Relaxed surfaces of CaCu7O12 (Im-3)

Miller indices refer to the conventional cell with roughly a = 7.3 Å. A slab's termination, or an adsorbate's site, needn't be the most stable one. Unless it was free, the lattice is the bulk crystal's, which may come from another functional.

A (110) slab (4 Ca, 28 Cu and 48 O atoms), relaxed in RPBE with the first 40 atoms held:
80
Lattice="7.4041 0 0 0 10.4709 0 0 0 24.7597" pbc="T T F"
O 1.33 1.582 6.38
O 6.075 1.582 6.38
O 2.373 6.818 6.38
O 5.032 6.818 6.38
O 3.702 4.317 6.9
O 0 9.552 6.9
O 3.702 0.651 7.095
O 0 5.886 7.095
Cu 3.702 2.492 7.226
Cu 0 2.559 7.231
Cu 1.937 5.214 7.203
Cu 5.467 5.214 7.203
Cu 0 7.728 7.226
Cu 3.702 7.795 7.231
Cu 1.765 10.449 7.203
Cu 5.639 10.449 7.203
O 1.266 3.66 8.114
O 6.138 3.66 8.114
O 2.436 8.895 8.114
O 4.968 8.895 8.114
O 1.391 0.927 9.018
O 6.013 0.927 9.018
O 2.311 6.162 9.018
O 5.093 6.162 9.018
O 3.702 2.527 9.135
O 0 7.763 9.135
Cu 0 0 9.866
Ca 3.702 0 9.866
Cu 1.851 2.618 9.866
Cu 5.553 2.618 9.866
Ca 0 5.235 9.866
Cu 3.702 5.235 9.866
Cu 1.851 7.853 9.866
Cu 5.553 7.853 9.866
O 0 2.708 10.598
O 3.702 7.944 10.598
O 2.304 4.338 10.764
O 5.1 4.338 10.764
O 1.398 9.573 10.764
O 6.006 9.573 10.764
O 2.452 1.609 11.535
O 4.953 1.609 11.535
O 1.251 6.843 11.535
O 6.154 6.843 11.535
Cu 3.702 2.692 12.424
Cu 0 7.926 12.424
Cu 1.861 0.028 12.5
Cu 5.543 0.028 12.5
Cu 0 2.618 12.539
O 0 4.507 12.487
Cu 1.84 5.263 12.5
Cu 5.564 5.263 12.501
Cu 3.702 7.853 12.539
O 3.702 9.742 12.488
O 0 0.747 12.582
O 3.702 5.983 12.581
O 2.417 3.665 13.377
O 4.987 3.665 13.377
O 1.286 8.899 13.376
O 6.118 8.899 13.376
O 2.265 0.875 14.503
O 5.139 0.875 14.503
O 0 2.344 14.518
O 1.437 6.109 14.506
O 5.967 6.109 14.507
O 3.702 7.579 14.518
Ca 3.702 5.073 15.003
Ca 0 10.311 15
Cu 1.894 2.605 15.134
Cu 5.51 2.605 15.134
Cu 1.807 7.84 15.134
Cu 5.597 7.84 15.134
Cu 0 5.116 15.256
Cu 3.702 10.352 15.254
O 3.702 2.862 15.832
O 0 8.097 15.832
O 1.399 4.151 16.022
O 6.007 4.151 16.023
O 2.303 9.388 16.02
O 5.101 9.388 16.02

A (110) slab with CO2H added as an adsorbate (1 C, 4 Ca, 28 Cu, 1 H and 50 O atoms), relaxed in RPBE with the first 40 atoms held:
84
Lattice="7.4041 0 0 0 10.4709 0 0 0 24.7597" pbc="T T F"
O 1.395 4.129 6.25
O 6.009 4.129 6.25
O 2.307 9.365 6.25
O 5.097 9.365 6.25
O 3.702 2.833 6.44
O 0 8.069 6.44
Cu 0 5.095 7.022
Cu 3.702 10.33 7.022
Cu 1.891 2.586 7.146
Cu 5.513 2.586 7.146
Cu 1.811 7.822 7.146
Cu 5.593 7.822 7.146
Ca 3.702 5.057 7.264
Ca 0 10.292 7.264
O 2.267 0.85 7.789
O 5.137 0.85 7.789
O 0 2.338 7.777
O 1.435 6.086 7.789
O 5.969 6.086 7.789
O 3.702 7.573 7.777
O 2.413 3.629 8.868
O 4.991 3.629 8.868
O 1.289 8.864 8.868
O 6.115 8.864 8.868
O 0 0.731 9.685
O 3.702 5.967 9.685
Cu 1.851 0 9.776
Cu 5.553 0 9.776
Cu 0 2.618 9.776
Cu 3.702 2.618 9.776
Cu 1.851 5.235 9.776
Cu 5.553 5.235 9.776
Cu 0 7.853 9.776
Cu 3.702 7.853 9.776
O 0 4.504 9.866
O 3.702 9.74 9.866
O 2.432 1.629 10.764
O 4.972 1.629 10.764
O 1.27 6.865 10.764
O 6.134 6.865 10.764
O 5.116 4.322 11.562
O 2.283 4.353 11.554
O 1.399 9.577 11.577
O 5.987 9.553 11.607
O 7.366 2.763 11.686
O 3.708 7.999 11.67
Ca 3.716 0.042 12.391
Cu 7.393 0.017 12.43
Cu 1.831 2.658 12.371
Cu 3.714 5.286 12.353
Ca 7.396 5.29 12.405
Cu 1.871 7.885 12.411
Cu 5.565 7.858 12.443
Cu 5.533 2.625 12.468
O 3.68 2.494 13.145
O 1.362 1.016 13.212
O 2.352 6.218 13.224
O 5.101 6.164 13.244
O 0.069 7.674 13.207
O 5.97 0.873 13.342
O 1.148 3.763 14.096
O 2.575 8.955 14.094
O 5.135 8.736 14.289
O 5.961 3.497 14.385
Cu 1.923 0.014 15.038
Cu 3.454 2.493 15.044
Cu 3.678 7.762 15.028
O 0.201 9.686 15.021
O 3.718 0.67 15.091
Cu 0.082 2.586 15.069
Cu 5.38 5.161 15.1
Cu 1.826 5.252 15.06
O 7.301 5.891 15.116
Cu 0.017 7.805 15.095
Cu 5.745 10.434 15.127
O 3.506 4.312 15.382
O 1.586 1.728 15.836
O 2.27 6.862 15.844
O 6.348 1.511 15.99
O 4.762 6.627 15.979
O 7.151 7.961 17.022
O 5.488 9.572 17.005
C 6.264 8.723 17.528
H 6.159 8.602 18.628

A (110) slab with CO2H added as an adsorbate (1 C, 4 Ca, 28 Cu, 1 H and 50 O atoms), relaxed in RPBE with the first 40 atoms held:
84
Lattice="7.4041 0 0 0 10.4709 0 0 0 24.7597" pbc="T T F"
O 1.33 1.582 6.38
O 6.075 1.582 6.38
O 2.373 6.818 6.38
O 5.032 6.818 6.38
O 3.702 4.317 6.9
O 0 9.552 6.9
O 3.702 0.651 7.095
O 0 5.886 7.095
Cu 3.702 2.492 7.226
Cu 0 2.559 7.231
Cu 1.937 5.214 7.203
Cu 5.467 5.214 7.203
Cu 0 7.728 7.226
Cu 3.702 7.795 7.231
Cu 1.765 10.449 7.203
Cu 5.639 10.449 7.203
O 1.266 3.66 8.114
O 6.138 3.66 8.114
O 2.436 8.895 8.114
O 4.968 8.895 8.114
O 1.391 0.927 9.018
O 6.013 0.927 9.018
O 2.311 6.162 9.018
O 5.093 6.162 9.018
O 3.702 2.527 9.135
O 0 7.763 9.135
Cu 0 0 9.866
Ca 3.702 0 9.866
Cu 1.851 2.618 9.866
Cu 5.553 2.618 9.866
Ca 0 5.235 9.866
Cu 3.702 5.235 9.866
Cu 1.851 7.853 9.866
Cu 5.553 7.853 9.866
O 0 2.708 10.598
O 3.702 7.944 10.598
O 2.304 4.338 10.764
O 5.1 4.338 10.764
O 1.398 9.573 10.764
O 6.006 9.573 10.764
O 2.448 1.623 11.549
O 4.956 1.623 11.549
O 1.253 6.839 11.534
O 6.151 6.839 11.534
Cu 0 7.919 12.422
Cu 1.862 0.03 12.493
Cu 5.542 0.03 12.493
Cu 0 2.616 12.514
Cu 3.702 2.686 12.467
O 0 4.508 12.495
Cu 1.842 5.261 12.516
Cu 5.562 5.261 12.516
Cu 3.702 7.861 12.538
O 3.702 9.75 12.482
O 0 0.743 12.553
O 3.702 5.985 12.599
O 2.435 3.662 13.445
O 4.969 3.662 13.445
O 1.286 8.9 13.37
O 6.118 8.9 13.37
O 2.255 0.9 14.482
O 5.149 0.9 14.482
O 0 2.349 14.466
O 1.437 6.143 14.52
O 5.967 6.143 14.52
O 3.702 7.623 14.518
Ca 3.702 5.186 14.998
Ca 0 10.308 14.96
Cu 1.795 2.619 15.132
Cu 5.609 2.619 15.132
Cu 1.809 7.874 15.146
Cu 5.595 7.874 15.146
Cu 3.702 10.381 15.239
Cu 0 5.16 15.257
O 0 8.128 15.853
O 3.702 2.827 16.029
O 1.316 4.135 16.028
O 6.088 4.135 16.028
O 2.304 9.426 16.024
O 5.1 9.426 16.024
O 3.702 2.821 17.505
O 3.702 5.141 17.508
C 3.702 4.058 18.058
H 3.702 3.902 19.154

A (110) slab with C added as an adsorbate (1 C, 4 Ca, 28 Cu and 48 O atoms), relaxed in RPBE with the first 54 atoms held:
81
Lattice="7.4041 0 0 0 10.4709 0 0 0 24.7597" pbc="T T F"
O 1.395 4.129 6.25
O 6.009 4.129 6.25
O 2.307 9.365 6.25
O 5.097 9.365 6.25
O 3.702 2.833 6.44
O 0 8.069 6.44
Cu 0 5.095 7.022
Cu 3.702 10.33 7.022
Cu 1.891 2.586 7.146
Cu 5.513 2.586 7.146
Cu 1.811 7.822 7.146
Cu 5.593 7.822 7.146
Ca 3.702 5.057 7.264
Ca 0 10.292 7.264
O 2.267 0.85 7.789
O 5.137 0.85 7.789
O 0 2.338 7.777
O 1.435 6.086 7.789
O 5.969 6.086 7.789
O 3.702 7.573 7.777
O 2.413 3.629 8.868
O 4.991 3.629 8.868
O 1.289 8.864 8.868
O 6.115 8.864 8.868
O 0 0.731 9.685
O 3.702 5.967 9.685
Cu 1.851 0 9.776
Cu 5.553 0 9.776
Cu 0 2.618 9.776
Cu 3.702 2.618 9.776
Cu 1.851 5.235 9.776
Cu 5.553 5.235 9.776
Cu 0 7.853 9.776
Cu 3.702 7.853 9.776
O 0 4.504 9.866
O 3.702 9.74 9.866
O 2.432 1.629 10.764
O 4.972 1.629 10.764
O 1.27 6.865 10.764
O 6.134 6.865 10.764
O 2.304 4.338 11.495
O 5.1 4.338 11.495
O 1.398 9.573 11.495
O 6.006 9.573 11.495
O 0 2.708 11.662
O 3.702 7.944 11.662
Cu 0 0 12.393
Ca 3.702 0 12.393
Cu 1.851 2.618 12.393
Cu 5.553 2.618 12.393
Ca 0 5.235 12.393
Cu 3.702 5.235 12.393
Cu 1.851 7.853 12.393
Cu 5.553 7.853 12.393
O 3.702 2.363 13.116
O 0 7.694 13.17
O 2.306 6.123 13.252
O 5.098 6.123 13.252
O 1.249 0.982 13.51
O 6.155 0.982 13.51
O 2.455 8.754 14.039
O 4.949 8.754 14.039
Cu 0 2.281 14.243
O 1.408 3.472 14.336
O 5.996 3.472 14.336
Cu 3.702 7.648 14.941
Cu 3.702 2.461 15.001
Cu 1.896 5.148 15.129
Cu 5.508 5.148 15.129
O 0 5.802 15.113
Cu 0 7.665 15.102
Cu 1.831 10.228 15.116
Cu 5.573 10.228 15.116
O 3.702 0.605 15.307
O 3.702 4.272 15.402
O 0 9.52 15.503
O 2.341 6.783 15.883
O 5.063 6.783 15.883
C 0 0.033 18.978
O 1.175 0.037 18.977
O 6.229 0.037 18.977

A (110) slab with C added as an adsorbate (1 C, 4 Ca, 28 Cu and 48 O atoms), relaxed in RPBE with the first 56 atoms held:
81
Lattice="7.4041 0 0 0 10.4709 0 0 0 24.7597" pbc="T T F"
O 1.33 1.582 6.38
O 6.075 1.582 6.38
O 2.373 6.818 6.38
O 5.032 6.818 6.38
O 3.702 4.317 6.9
O 0 9.552 6.9
O 3.702 0.651 7.095
O 0 5.886 7.095
Cu 3.702 2.492 7.226
Cu 0 2.559 7.231
Cu 1.937 5.214 7.203
Cu 5.467 5.214 7.203
Cu 0 7.728 7.226
Cu 3.702 7.795 7.231
Cu 1.765 10.449 7.203
Cu 5.639 10.449 7.203
O 1.266 3.66 8.114
O 6.138 3.66 8.114
O 2.436 8.895 8.114
O 4.968 8.895 8.114
O 1.391 0.927 9.018
O 6.013 0.927 9.018
O 2.311 6.162 9.018
O 5.093 6.162 9.018
O 3.702 2.527 9.135
O 0 7.763 9.135
Cu 0 0 9.866
Ca 3.702 0 9.866
Cu 1.851 2.618 9.866
Cu 5.553 2.618 9.866
Ca 0 5.235 9.866
Cu 3.702 5.235 9.866
Cu 1.851 7.853 9.866
Cu 5.553 7.853 9.866
O 0 2.708 10.598
O 3.702 7.944 10.598
O 2.304 4.338 10.764
O 5.1 4.338 10.764
O 1.398 9.573 10.764
O 6.006 9.573 10.764
O 2.432 1.629 11.495
O 4.972 1.629 11.495
O 1.27 6.865 11.495
O 6.134 6.865 11.495
O 0 4.504 12.393
O 3.702 9.74 12.393
Cu 1.851 0 12.484
Cu 5.553 0 12.484
Cu 0 2.618 12.484
Cu 3.702 2.618 12.484
Cu 1.851 5.235 12.484
Cu 5.553 5.235 12.484
Cu 0 7.853 12.484
Cu 3.702 7.853 12.484
O 0 0.731 12.575
O 3.702 5.967 12.575
O 2.348 3.552 13.42
O 5.056 3.552 13.42
O 1.283 8.844 13.417
O 6.121 8.844 13.417
O 3.702 7.788 14.441
O 2.341 0.745 14.46
O 5.064 0.745 14.46
O 1.771 5.984 14.518
O 5.634 5.984 14.518
Cu 0 5.886 14.66
Ca 3.702 4.812 14.893
Ca 0 10.025 15.05
Cu 1.965 7.747 15.18
Cu 5.439 7.747 15.18
Cu 3.702 10.179 15.266
Cu 2.048 2.215 15.537
Cu 5.356 2.215 15.537
O 0 2.021 15.651
O 0 7.477 15.754
O 3.702 2.765 16.04
O 2.245 9.294 16.096
O 5.159 9.294 16.096
C 0 3.12 16.453
O 1.147 3.578 16.747
O 6.258 3.578 16.747

A (110) slab with CH3 added as an adsorbate (1 C, 4 Ca, 28 Cu, 3 H and 48 O atoms), relaxed in RPBE with the first 40 atoms held:
84
Lattice="7.4041 0 0 0 10.4709 0 0 0 24.7597" pbc="T T F"
O 1.395 4.129 6.25
O 6.009 4.129 6.25
O 2.307 9.365 6.25
O 5.097 9.365 6.25
O 3.702 2.833 6.44
O 0 8.069 6.44
Cu 0 5.095 7.022
Cu 3.702 10.33 7.022
Cu 1.891 2.586 7.146
Cu 5.513 2.586 7.146
Cu 1.811 7.822 7.146
Cu 5.593 7.822 7.146
Ca 3.702 5.057 7.264
Ca 0 10.292 7.264
O 2.267 0.85 7.789
O 5.137 0.85 7.789
O 0 2.338 7.777
O 1.435 6.086 7.789
O 5.969 6.086 7.789
O 3.702 7.573 7.777
O 2.413 3.629 8.868
O 4.991 3.629 8.868
O 1.289 8.864 8.868
O 6.115 8.864 8.868
O 0 0.731 9.685
O 3.702 5.967 9.685
Cu 1.851 0 9.776
Cu 5.553 0 9.776
Cu 0 2.618 9.776
Cu 3.702 2.618 9.776
Cu 1.851 5.235 9.776
Cu 5.553 5.235 9.776
Cu 0 7.853 9.776
Cu 3.702 7.853 9.776
O 0 4.504 9.866
O 3.702 9.74 9.866
O 2.432 1.629 10.764
O 4.972 1.629 10.764
O 1.27 6.865 10.764
O 6.134 6.865 10.764
O 5.132 4.345 11.632
O 2.299 4.351 11.584
O 1.417 9.587 11.594
O 5.977 9.56 11.627
O 7.388 2.785 11.685
O 3.72 8.023 11.691
Ca 3.701 0.054 12.383
Cu 7.397 0.053 12.397
Cu 1.842 2.655 12.397
Cu 3.71 5.303 12.405
Ca 7.397 5.289 12.385
Cu 1.863 7.889 12.399
Cu 5.542 2.634 12.455
Cu 5.559 7.868 12.457
O 1.348 1.015 13.246
O 3.683 2.473 13.182
O 2.331 6.244 13.238
O 0.009 7.705 13.178
O 5.994 0.939 13.273
O 5.067 6.218 13.323
O 1.182 3.749 14.139
O 2.554 8.991 14.147
O 5.997 3.507 14.377
O 5.15 8.77 14.485
Cu 1.917 0.016 15.132
Cu 3.466 2.506 15.086
Cu 0.091 2.571 15.096
Cu 5.408 5.148 15.137
Cu 1.804 5.264 15.098
Cu 0.237 7.731 15.078
Cu 5.751 10.446 15.132
O 3.753 0.673 15.233
O 7.341 5.875 15.223
Cu 3.624 7.859 15.16
O 3.534 4.353 15.396
O 0.216 9.573 15.41
O 1.583 1.731 15.897
O 2.114 6.992 15.88
O 6.347 1.461 16.01
O 4.858 6.749 16.188
C 4.57 6.525 17.576
H 3.643 5.954 17.726
H 5.417 5.976 18.019
H 4.482 7.497 18.086

A (110) slab with CH3 added as an adsorbate (1 C, 4 Ca, 28 Cu, 3 H and 48 O atoms), relaxed in RPBE with the first 40 atoms held:
84
Lattice="7.4041 0 0 0 10.4709 0 0 0 24.7597" pbc="T T F"
O 1.33 1.582 6.38
O 6.075 1.582 6.38
O 2.373 6.818 6.38
O 5.032 6.818 6.38
O 3.702 4.317 6.9
O 0 9.552 6.9
O 3.702 0.651 7.095
O 0 5.886 7.095
Cu 3.702 2.492 7.226
Cu 0 2.559 7.231
Cu 1.937 5.214 7.203
Cu 5.467 5.214 7.203
Cu 0 7.728 7.226
Cu 3.702 7.795 7.231
Cu 1.765 10.449 7.203
Cu 5.639 10.449 7.203
O 1.266 3.66 8.114
O 6.138 3.66 8.114
O 2.436 8.895 8.114
O 4.968 8.895 8.114
O 1.391 0.927 9.018
O 6.013 0.927 9.018
O 2.311 6.162 9.018
O 5.093 6.162 9.018
O 3.702 2.527 9.135
O 0 7.763 9.135
Cu 0 0 9.866
Ca 3.702 0 9.866
Cu 1.851 2.618 9.866
Cu 5.553 2.618 9.866
Ca 0 5.235 9.866
Cu 3.702 5.235 9.866
Cu 1.851 7.853 9.866
Cu 5.553 7.853 9.866
O 0 2.708 10.598
O 3.702 7.944 10.598
O 2.304 4.338 10.764
O 5.1 4.338 10.764
O 1.398 9.573 10.764
O 6.006 9.573 10.764
O 2.45 1.619 11.548
O 4.954 1.619 11.548
O 1.253 6.844 11.537
O 6.151 6.844 11.537
Cu 0 7.926 12.425
Cu 1.86 0.033 12.496
Cu 5.544 0.033 12.496
Cu 0 2.625 12.526
Cu 3.702 2.69 12.458
O 0 4.515 12.487
Cu 1.837 5.264 12.508
Cu 5.567 5.264 12.508
Cu 3.702 7.86 12.545
O 3.702 9.75 12.496
O 0 0.752 12.577
O 3.702 5.985 12.599
O 2.428 3.668 13.428
O 4.976 3.668 13.428
O 1.287 8.905 13.375
O 6.117 8.905 13.375
O 2.252 0.908 14.506
O 5.152 0.908 14.506
O 0 2.381 14.494
O 1.434 6.143 14.53
O 5.97 6.143 14.53
O 3.702 7.602 14.535
Ca 3.702 5.137 14.938
Ca 0 10.319 14.962
Cu 1.821 2.631 15.158
Cu 5.583 2.631 15.158
Cu 1.808 7.871 15.155
Cu 5.596 7.871 15.155
Cu 3.702 10.381 15.242
Cu 0 5.163 15.283
O 0 8.135 15.86
O 3.702 2.854 16.042
O 2.308 9.424 16.032
O 5.096 9.424 16.032
O 1.359 4.168 16.054
O 6.045 4.168 16.054
C 3.702 2.748 17.481
H 3.702 1.695 17.807
H 2.81 3.254 17.881
H 4.595 3.254 17.881

A (110) slab with N added as an adsorbate (4 Ca, 28 Cu, 1 N and 48 O atoms), relaxed in RPBE with the first 54 atoms held:
81
Lattice="7.4041 0 0 0 10.4709 0 0 0 24.7597" pbc="T T F"
O 1.395 4.129 6.25
O 6.009 4.129 6.25
O 2.307 9.365 6.25
O 5.097 9.365 6.25
O 3.702 2.833 6.44
O 0 8.069 6.44
Cu 0 5.095 7.022
Cu 3.702 10.33 7.022
Cu 1.891 2.586 7.146
Cu 5.513 2.586 7.146
Cu 1.811 7.822 7.146
Cu 5.593 7.822 7.146
Ca 3.702 5.057 7.264
Ca 0 10.292 7.264
O 2.267 0.85 7.789
O 5.137 0.85 7.789
O 0 2.338 7.777
O 1.435 6.086 7.789
O 5.969 6.086 7.789
O 3.702 7.573 7.777
O 2.413 3.629 8.868
O 4.991 3.629 8.868
O 1.289 8.864 8.868
O 6.115 8.864 8.868
O 0 0.731 9.685
O 3.702 5.967 9.685
Cu 1.851 0 9.776
Cu 5.553 0 9.776
Cu 0 2.618 9.776
Cu 3.702 2.618 9.776
Cu 1.851 5.235 9.776
Cu 5.553 5.235 9.776
Cu 0 7.853 9.776
Cu 3.702 7.853 9.776
O 0 4.504 9.866
O 3.702 9.74 9.866
O 2.432 1.629 10.764
O 4.972 1.629 10.764
O 1.27 6.865 10.764
O 6.134 6.865 10.764
O 2.304 4.338 11.495
O 5.1 4.338 11.495
O 1.398 9.573 11.495
O 6.006 9.573 11.495
O 0 2.708 11.662
O 3.702 7.944 11.662
Cu 0 0 12.393
Ca 3.702 0 12.393
Cu 1.851 2.618 12.393
Cu 5.553 2.618 12.393
Ca 0 5.235 12.393
Cu 3.702 5.235 12.393
Cu 1.851 7.853 12.393
Cu 5.553 7.853 12.393
O 0 7.697 13.132
O 1.389 0.912 13.246
O 6.015 0.912 13.246
O 3.702 2.468 13.167
O 2.334 6.173 13.33
O 5.07 6.173 13.33
O 1.259 3.555 14.039
O 6.145 3.555 14.039
O 2.399 8.932 14.206
O 5.005 8.932 14.206
Cu 0 2.516 14.969
Cu 1.918 5.138 14.959
Cu 5.487 5.138 14.959
Cu 0 7.759 14.991
Cu 1.762 0.039 15.078
Cu 5.643 0.039 15.078
Cu 3.702 2.527 15.087
O 3.702 0.688 15.21
O 0 5.915 15.197
Cu 3.702 8.19 15.267
O 3.702 4.396 15.373
O 0 9.569 15.37
O 1.332 1.633 15.91
O 6.072 1.633 15.91
O 2.654 7.332 16.801
O 4.75 7.332 16.801
N 3.702 6.992 17.459

A (110) slab with N added as an adsorbate (4 Ca, 28 Cu, 1 N and 48 O atoms), relaxed in RPBE with the first 56 atoms held:
81
Lattice="7.4041 0 0 0 10.4709 0 0 0 24.7597" pbc="T T F"
O 1.33 1.582 6.38
O 6.075 1.582 6.38
O 2.373 6.818 6.38
O 5.032 6.818 6.38
O 3.702 4.317 6.9
O 0 9.552 6.9
O 3.702 0.651 7.095
O 0 5.886 7.095
Cu 3.702 2.492 7.226
Cu 0 2.559 7.231
Cu 1.937 5.214 7.203
Cu 5.467 5.214 7.203
Cu 0 7.728 7.226
Cu 3.702 7.795 7.231
Cu 1.765 10.449 7.203
Cu 5.639 10.449 7.203
O 1.266 3.66 8.114
O 6.138 3.66 8.114
O 2.436 8.895 8.114
O 4.968 8.895 8.114
O 1.391 0.927 9.018
O 6.013 0.927 9.018
O 2.311 6.162 9.018
O 5.093 6.162 9.018
O 3.702 2.527 9.135
O 0 7.763 9.135
Cu 0 0 9.866
Ca 3.702 0 9.866
Cu 1.851 2.618 9.866
Cu 5.553 2.618 9.866
Ca 0 5.235 9.866
Cu 3.702 5.235 9.866
Cu 1.851 7.853 9.866
Cu 5.553 7.853 9.866
O 0 2.708 10.598
O 3.702 7.944 10.598
O 2.304 4.338 10.764
O 5.1 4.338 10.764
O 1.398 9.573 10.764
O 6.006 9.573 10.764
O 2.432 1.629 11.495
O 4.972 1.629 11.495
O 1.27 6.865 11.495
O 6.134 6.865 11.495
O 0 4.504 12.393
O 3.702 9.74 12.393
Cu 1.851 0 12.484
Cu 5.553 0 12.484
Cu 0 2.618 12.484
Cu 3.702 2.618 12.484
Cu 1.851 5.235 12.484
Cu 5.553 5.235 12.484
Cu 0 7.853 12.484
Cu 3.702 7.853 12.484
O 0 0.731 12.575
O 3.702 5.967 12.575
O 2.411 3.578 13.428
O 4.993 3.578 13.428
O 1.298 8.947 13.456
O 6.105 8.947 13.456
O 1.41 6.072 14.237
O 5.994 6.072 14.237
O 3.702 7.687 14.448
O 7.403 2.418 14.781
Ca 3.703 4.979 14.924
Cu 1.777 7.806 14.987
Cu 5.625 7.807 14.986
Ca 0 10.375 15.038
Cu 0 5.213 15.155
Cu 1.676 2.686 15.665
Cu 5.729 2.685 15.669
O 7.403 8.063 15.709
O 1.906 0.875 15.891
O 5.502 0.875 15.907
O 3.702 2.688 16.113
O 1.422 4.424 16.056
O 5.983 4.424 16.056
Cu 3.703 0.805 16.161
N 3.701 9.387 16.683
O 2.61 8.798 16.831
O 4.789 8.794 16.832

A (110) slab with O added as an adsorbate (4 Ca, 28 Cu and 49 O atoms), relaxed in RPBE with the first 40 atoms held:
81
Lattice="7.4041 0 0 0 10.4709 0 0 0 24.7597" pbc="T T F"
O 1.395 4.129 6.25
O 6.009 4.129 6.25
O 2.307 9.365 6.25
O 5.097 9.365 6.25
O 3.702 2.833 6.44
O 0 8.069 6.44
Cu 0 5.095 7.022
Cu 3.702 10.33 7.022
Cu 1.891 2.586 7.146
Cu 5.513 2.586 7.146
Cu 1.811 7.822 7.146
Cu 5.593 7.822 7.146
Ca 3.702 5.057 7.264
Ca 0 10.292 7.264
O 2.267 0.85 7.789
O 5.137 0.85 7.789
O 0 2.338 7.777
O 1.435 6.086 7.789
O 5.969 6.086 7.789
O 3.702 7.573 7.777
O 2.413 3.629 8.868
O 4.991 3.629 8.868
O 1.289 8.864 8.868
O 6.115 8.864 8.868
O 0 0.731 9.685
O 3.702 5.967 9.685
Cu 1.851 0 9.776
Cu 5.553 0 9.776
Cu 0 2.618 9.776
Cu 3.702 2.618 9.776
Cu 1.851 5.235 9.776
Cu 5.553 5.235 9.776
Cu 0 7.853 9.776
Cu 3.702 7.853 9.776
O 0 4.504 9.866
O 3.702 9.74 9.866
O 2.432 1.629 10.764
O 4.972 1.629 10.764
O 1.27 6.865 10.764
O 6.134 6.865 10.764
O 2.301 4.343 11.586
O 5.106 4.345 11.589
O 1.425 9.593 11.606
O 5.979 9.592 11.605
O 0.001 2.749 11.687
O 3.703 8.035 11.697
Ca 3.7 0.044 12.323
Cu 0 0.066 12.402
Cu 1.863 2.658 12.449
Ca -0.001 5.275 12.418
Cu 3.702 5.316 12.383
Cu 1.857 7.895 12.415
Cu 5.548 7.895 12.415
Cu 5.542 2.658 12.45
O 3.702 2.479 13.235
O 2.325 6.252 13.246
O -0.001 7.684 13.17
O 1.378 0.968 13.297
O 6.023 0.965 13.296
O 5.072 6.255 13.251
O 1.261 3.768 14.184
O 6.141 3.765 14.185
O 2.394 9.011 14.372
O 5.032 8.999 14.388
Cu 7.4 7.798 15.018
Cu 1.904 0.194 15.135
Cu 5.506 0.195 15.135
Cu 0.003 2.698 15.086
Cu 1.938 5.297 15.108
Cu 5.461 5.294 15.109
Cu 3.703 7.914 15.149
Cu 3.692 2.613 15.152
O 7.399 5.943 15.27
O 3.697 4.426 15.392
O 3.703 0.812 15.489
O 0.007 9.699 15.65
O 1.359 1.766 15.949
O 6.056 1.763 15.949
O 2.433 6.848 15.962
O 4.959 6.838 15.971
O 0.006 8.781 16.648

A (110) slab with O added as an adsorbate (4 Ca, 28 Cu and 49 O atoms), relaxed in RPBE with the first 40 atoms held:
81
Lattice="7.4041 0 0 0 10.4709 0 0 0 24.7597" pbc="T T F"
O 1.33 1.582 6.38
O 6.075 1.582 6.38
O 2.373 6.818 6.38
O 5.032 6.818 6.38
O 3.702 4.317 6.9
O 0 9.552 6.9
O 3.702 0.651 7.095
O 0 5.886 7.095
Cu 3.702 2.492 7.226
Cu 0 2.559 7.231
Cu 1.937 5.214 7.203
Cu 5.467 5.214 7.203
Cu 0 7.728 7.226
Cu 3.702 7.795 7.231
Cu 1.765 10.449 7.203
Cu 5.639 10.449 7.203
O 1.266 3.66 8.114
O 6.138 3.66 8.114
O 2.436 8.895 8.114
O 4.968 8.895 8.114
O 1.391 0.927 9.018
O 6.013 0.927 9.018
O 2.311 6.162 9.018
O 5.093 6.162 9.018
O 3.702 2.527 9.135
O 0 7.763 9.135
Cu 0 0 9.866
Ca 3.702 0 9.866
Cu 1.851 2.618 9.866
Cu 5.553 2.618 9.866
Ca 0 5.235 9.866
Cu 3.702 5.235 9.866
Cu 1.851 7.853 9.866
Cu 5.553 7.853 9.866
O 0 2.708 10.598
O 3.702 7.944 10.598
O 2.304 4.338 10.764
O 5.1 4.338 10.764
O 1.398 9.573 10.764
O 6.006 9.573 10.764
O 4.93 1.64 11.525
O 2.419 1.662 11.531
O 1.268 6.864 11.622
O 6.152 6.856 11.561
Cu 3.681 2.736 12.425
O 3.68 9.777 12.426
Cu 1.846 0.045 12.519
Cu 5.521 0.05 12.478
Cu 7.376 2.646 12.536
O 0.017 4.553 12.515
Cu 1.854 5.255 12.464
Cu 5.55 5.288 12.511
Cu 3.699 7.894 12.537
Cu 7.389 7.913 12.504
O 7.382 0.767 12.566
O 3.675 6.015 12.678
O 2.408 3.734 13.412
O 4.978 3.704 13.378
O 6.092 8.933 13.387
O 1.254 8.876 13.528
O 2.211 0.933 14.373
O 5.074 0.914 14.419
O 7.317 2.397 14.492
O 3.714 7.729 14.472
O 5.969 6.196 14.658
Ca 7.322 10.429 14.998
Cu 1.779 2.628 15.1
Cu 5.389 2.615 15.12
Ca 3.801 5.142 15.114
O 1.448 6.144 15.208
Cu 5.523 7.966 15.18
Cu 3.63 10.468 15.219
Cu 1.752 8.064 15.254
Cu 7.215 5.085 15.562
O 3.577 2.858 15.812
O 7.22 8.303 15.926
O 5 9.527 16.044
O 5.775 4.106 16.131
O 2.247 9.629 16.094
O 1.15 3.951 16.194
O 2.097 6.488 16.409
